Relaxed crystal structures

LaGaTe2 (Pmc21), relaxed in r2SCAN+rVV10:
{"group": "Pmc2_1", "cell": {"a": 4.429, "b": 12.443, "c": 9.014}, "sites": [["La", "2b", 0.5, 0.0977, 0.267], ["La", "2a", 0, 0.4528, 0.6062], ["Ga", "2a", 0, 0.1836, 0.9157], ["Ga", "2b", 0.5, 0.2299, 0.8193], ["Te", "2a", 0, -0.0197, 0.0287], ["Te", "2a", 0, 0.2791, 0.1863], ["Te", "2b", 0.5, 0.2741, 0.5319], ["Te", "2b", 0.5, 0.4468, 0.877]]}

RbNaSnTe5 (I4/mcm), relaxed in r2SCAN+rVV10:
{"group": "I4/mcm", "cell": {"a": 8.315, "c": 15.438}, "sites": [["Rb", "4c", 0, 0, 0], ["Na", "4a", 0, 0, 0.25], ["Sn", "4b", 0, 0.5, 0.25], ["Te", "4d", 0, 0.5, 0], ["Te", "16l", 0.1857, 0.6857, 0.1402]]}
